Relaxed crystal structures

MoRu7 (P-6m2), relaxed in r2SCAN:
{"group": "P-6m2", "cell": {"a": 5.436, "c": 4.293}, "sites": [["Mo", "1a", 0, 0, 0], ["Ru", "1d", "1/3", "2/3", 0.5], ["Ru", "3j", 0.497, 0.503, 0], ["Ru", "3k", 0.8311, 0.1689, 0.5]]}

TcRu (P-6m2), relaxed in r2SCAN:
{"group": "P-6m2", "cell": {"a": 2.722, "c": 4.306}, "sites": [["Tc", "1a", 0, 0, 0], ["Ru", "1d", "1/3", "2/3", 0.5]]}

CoRu7 (P-6m2), relaxed in r2SCAN:
{"group": "P-6m2", "cell": {"a": 5.367, "c": 4.224}, "sites": [["Co", "1a", 0, 0, 0], ["Ru", "1d", "1/3", "2/3", 0.5], ["Ru", "3j", 0.5003, 0.4997, 0], ["Ru", "3k", 0.8377, 0.1623, 0.5]]}
